Relaxed crystal structures

FeSb2O3F2 (Cmcm), relaxed in r2SCAN+U:
{"group": "Cmcm", "cell": {"a": 9.305, "b": 9.827, "c": 5.937}, "sites": [["Fe", "4a", 0, 0, 0], ["Sb", "8g", 0.3109, 0.1159, 0.25], ["O", "8e", 0.2339, 0, 0], ["O", "4c", 0.5, 0.0295, 0.25], ["F", "4c", 0, 0.1476, 0.25], ["F", "4c", 0, 0.861, 0.25]]}

FeSbOF5 (Imma), relaxed in r2SCAN+U:
{"group": "Imma", "cell": {"a": 7.244, "b": 7.419, "c": 11.359}, "sites": [["Fe", "4a", 0, 0, 0], ["Sb", "4c", 0.25, 0.25, 0.25], ["O", "4e", 0, 0.25, 0.3015], ["F", "4e", 0, 0.25, 0.9515], ["F", "16j", 0.2012, 0.0663, 0.1335]]}

FeSbO2F4 (Cc), relaxed in r2SCAN+U:
{"group": "Cc", "cell": {"a": 10.401, "b": 10.699, "c": 7.334, "beta": 136.52}, "sites": [["Fe", "4a", 0.01, 0.0096, 0.013], ["Sb", "4a", 0.2447, 0.2442, 0.4896], ["O", "4a", -0.0018, 0.3112, 0.2635], ["O", "4a", 0.1854, 0.1257, 0.2469], ["F", "4a", -0.0178, 0.946, 0.2306], ["F", "4a", 0.7934, 0.1235, 0.8561], ["F", "4a", 0.1934, 0.8718, 0.1432], ["F", "4a", 0.8117, 0.8726, 0.7419]]}

FeSbOF6 (Cc), relaxed in r2SCAN+U:
{"group": "Cc", "cell": {"a": 13.297, "b": 6.913, "c": 7.297, "beta": 125.07}, "sites": [["Fe", "4a", 0.991, 0.9818, 0.987], ["Sb", "4a", 0.7563, 0.7475, 0.5095], ["O", "4a", 0.877, 0.8008, 0.8122], ["F", "4a", 0.007, 0.0855, 0.7588], ["F", "4a", 0.1341, 0.8092, 0.0713], ["F", "4a", 0.1273, 0.1884, 0.1953], ["F", "4a", 0.8694, 0.1975, 0.9224], ["F", "4a", 0.7934, 0.4847, 0.5305], ["F", "4a", 0.6976, 0.0011, 0.4309]]}

FeSbOF6 (Imma), relaxed in r2SCAN+U:
{"group": "Imma", "cell": {"a": 6.952, "b": 11.341, "c": 7.361}, "sites": [["Fe", "4c", 0.25, 0.25, 0.25], ["Sb", "4a", 0, 0, 0], ["O", "4e", 0, 0.25, 0.3028], ["F", "16j", 0.1966, 0.1155, 0.0456], ["F", "8h", 0, 0.0411, 0.7553]]}

FeSbOF6 (Ima2), relaxed in r2SCAN+U:
{"group": "Ima2", "cell": {"a": 6.026, "b": 13.111, "c": 7.187}, "sites": [["Fe", "4a", 0, 0, 0], ["Sb", "4b", 0.25, 0.2622, 0.0601], ["O", "4b", 0.25, 0.2037, 0.3034], ["F", "4b", 0.25, 0.9902, 0.171], ["F", "4b", 0.25, 0.9938, 0.831], ["F", "8c", 0.0285, 0.15, 0.0044], ["F", "8c", 0.0156, 0.3517, 0.1081]]}

FeSbOF6 (Cc), relaxed in r2SCAN+U:
{"group": "Cc", "cell": {"a": 9.223, "b": 11.314, "c": 5.196, "beta": 86.54}, "sites": [["Fe", "4a", 0, 0.0678, 0], ["Sb", "4a", 0.2406, 0.1798, 0.4468], ["O", "4a", 0.1042, 0.0658, 0.3152], ["F", "4a", 0.8828, 0.9566, 0.2058], ["F", "4a", 0.1266, 0.1811, 0.7881], ["F", "4a", 0.8673, 0.2016, 0.1038], ["F", "4a", 0.3583, 0.1917, 0.1436], ["F", "4a", 0.3549, 0.0659, 0.5935], ["F", "4a", 0.1256, 0.3067, 0.3571]]}

FeSbOF6 (Cc), relaxed in PBE+U:
{"group": "Cc", "cell": {"a": 9.424, "b": 11.508, "c": 5.323, "beta": 86.4}, "sites": [["Fe", "4a", 0, 0.0664, 0], ["Sb", "4a", 0.2367, 0.1813, 0.4445], ["O", "4a", 0.1009, 0.067, 0.3136], ["F", "4a", 0.8838, 0.9586, 0.2089], ["F", "4a", 0.1252, 0.1793, 0.7857], ["F", "4a", 0.8658, 0.2011, 0.0963], ["F", "4a", 0.3496, 0.1931, 0.1402], ["F", "4a", 0.3521, 0.0672, 0.5823], ["F", "4a", 0.1215, 0.3084, 0.3657]]}

FeSbOF6 (C2), relaxed in r2SCAN+U:
{"group": "C2", "cell": {"a": 9.441, "b": 11.115, "c": 5.102, "beta": 88.12}, "sites": [["Fe", "2a", 0, 0.068, 0], ["Fe", "2b", 0, 0.9228, 0.5], ["Sb", "4c", 0.2466, 0.1654, 0.458], ["O", "4c", 0.1146, 0.0495, 0.314], ["F", "4c", 0.899, 0.9361, 0.1824], ["F", "4c", 0.1326, 0.177, 0.7985], ["F", "4c", 0.3664, 0.2908, 0.6175], ["F", "4c", 0.3679, 0.1707, 0.1628], ["F", "4c", 0.3532, 0.0514, 0.6289], ["F", "4c", 0.135, 0.2921, 0.3427]]}
